Relaxed structures: Fm-3m CaTe(100) on Fm-3m CeO2(111)

3 cells of CaTe(100) on 5 of CeO2(111), with [001] along [1-21]; the film is strained by +4.4% and +0.5% in the plane and −0.7% along its normal. The learned potential PET-MAD placed the film on the substrate, for up to three pairs of terminations. DFT then relaxed up to 6 Å on each side of the interface, with the rest of the substrate held and the rest of the film rigid, and the same atoms of each slab alone.

The interface (18 Ca, 30 Ce, 60 O and 18 Te atoms), relaxed in r2SCAN+rVV10:
126
Lattice="0 6.6408 0 -9.5852 -3.3204 0 0 0 50.4" pbc="T T F"
O -9.581 -3.319 7.408
O -7.664 0.002 7.408
O -3.83 0.002 7.408
O -5.747 3.322 7.408
O -1.913 3.322 7.408
Ce -7.666 -2.214 8.163
Ce -9.583 1.106 8.163
Ce -5.749 1.106 8.163
Ce -1.915 1.106 8.163
Ce -3.832 4.427 8.163
O -9.583 -1.106 8.961
O -5.749 -1.106 8.961
O -7.666 2.215 8.961
O -3.832 2.215 8.961
O -1.915 5.535 8.961
O -7.667 -2.213 10.482
O -9.584 1.107 10.482
O -5.75 1.108 10.482
O -1.916 1.107 10.482
O -3.833 4.428 10.482
Ce -5.753 -1.105 11.278
Ce -7.67 2.216 11.278
Ce -3.836 2.216 11.278
Ce -0.002 2.216 11.278
Ce -1.919 5.536 11.278
O -7.668 0 12.052
O -3.834 0 12.052
O 0 0 12.052
O -5.751 3.32 12.052
O -1.917 3.32 12.052
O -5.751 -1.107 13.615
O -7.668 2.214 13.615
O -3.834 2.214 13.615
O 0 2.214 13.615
O -1.917 5.534 13.615
Ce -7.668 0 14.398
Ce -3.834 0 14.398
Ce 0 0 14.398
Ce -5.751 3.32 14.398
Ce -1.917 3.32 14.398
O -7.668 -2.214 15.18
O -5.751 1.107 15.18
O -1.917 1.107 15.18
O -3.834 4.427 15.18
O 0 4.427 15.18
O -7.668 0 16.745
O -3.834 0 16.745
O 0 0 16.745
O -5.751 3.32 16.745
O -1.917 3.32 16.745
Ce -7.668 -2.214 17.528
Ce -5.751 1.107 17.528
Ce -1.917 1.107 17.528
Ce -3.834 4.427 17.528
Ce 0 4.427 17.528
O -5.751 -1.107 18.311
O -7.668 2.214 18.311
O -3.834 2.214 18.311
O 0 2.214 18.311
O -1.917 5.534 18.311
O -7.689 -2.19 19.889
O -5.776 1.087 19.877
O -1.897 1.13 19.889
O -3.811 4.407 19.877
O 0 4.442 19.87
Ce -5.767 -1.103 20.631
Ce -3.819 2.217 20.631
Ce -7.701 2.219 20.671
Ce -0.001 2.218 20.705
Ce -1.885 5.54 20.672
O -3.807 -0.04 21.399
O -5.781 3.281 21.399
O -7.757 0.049 21.525
O 0.001 0.028 21.474
O -1.83 3.37 21.525
O -5.827 -1.125 22.847
O -3.761 2.195 22.845
O -7.764 2.316 23.088
O -1.822 5.641 23.089
O -0.002 2.129 23.237
Ce -3.855 0.004 23.666
Ce -5.731 3.324 23.666
Ce -7.603 0.01 23.858
Ce -9.584 3.298 23.917
Ce -1.985 3.33 23.858
O -5.708 1.088 24.225
O -3.879 4.408 24.222
O -0.003 4.507 24.83
O -7.212 -2.073 24.851
O -2.385 1.254 24.855
Ca -6.516 -2.074 27.093
Ca -3.084 1.25 27.094
Ca -0.007 4.478 27.14
Te -0.007 1.137 27.181
Te -6.42 1.219 27.168
Te -3.181 4.541 27.168
Te -6.396 -2.119 30.299
Ca -6.402 1.2 30.318
Te -3.204 1.202 30.299
Ca -0.007 1.177 30.33
Ca -3.197 4.522 30.318
Te -0.007 4.5 30.325
Ca -6.396 -2.124 33.465
Te -6.396 1.196 33.465
Ca -3.201 1.196 33.465
Te -0.006 1.196 33.465
Te -3.201 4.516 33.465
Ca -0.006 4.516 33.465
Te -6.396 -2.124 36.624
Ca -6.396 1.196 36.624
Te -3.201 1.196 36.624
Ca -0.006 1.196 36.624
Ca -3.201 4.516 36.624
Te -0.006 4.516 36.624
Ca -6.388 -2.118 39.806
Ca -9.583 1.202 39.806
Te -6.392 1.198 39.756
Ca -3.193 1.202 39.806
Te -0.002 1.198 39.756
Te -3.197 4.518 39.756
Ca -6.391 1.198 42.826
Ca -0.001 1.198 42.826
Ca -3.196 4.519 42.826
Te -6.392 -2.122 42.983
Te -3.197 1.199 42.983
Te -0.002 4.519 42.983

The strained slab of Fm-3m CaTe(100) alone (18 Ca and 18 Te atoms), relaxed in r2SCAN+rVV10:
36
Lattice="0 6.6408 0 -9.5852 -3.3204 0 0 0 30.24" pbc="T T F"
Te -6.397 1.253 7.183
Te -0.008 1.252 7.185
Te -3.203 4.574 7.183
Ca -6.398 -2.065 7.342
Ca -3.201 1.256 7.341
Ca -0.006 4.567 7.341
Te -6.401 -2.069 10.409
Ca -0.009 1.249 10.358
Ca -6.4 1.251 10.356
Te -3.204 1.252 10.409
Ca -3.205 4.571 10.356
Te -0.011 4.572 10.408
Ca -6.402 -2.07 13.54
Te -6.402 1.25 13.54
Te -0.012 1.25 13.54
Ca -3.207 1.25 13.54
Te -3.207 4.57 13.54
Ca -0.012 4.57 13.54
Te -6.402 -2.07 16.699
Ca -6.402 1.25 16.699
Ca -0.012 1.25 16.699
Te -3.207 1.25 16.699
Ca -3.207 4.57 16.699
Te -0.012 4.57 16.699
Te -6.397 1.252 19.831
Te -0.007 1.252 19.831
Te -3.203 4.572 19.831
Ca -6.394 -2.064 19.88
Ca -3.199 1.256 19.88
Ca -0.004 4.577 19.88
Ca -6.397 1.252 22.901
Ca -0.007 1.252 22.901
Ca -3.202 4.573 22.901
Te -6.398 -2.068 23.057
Te -3.203 1.253 23.057
Te -0.008 4.573 23.057
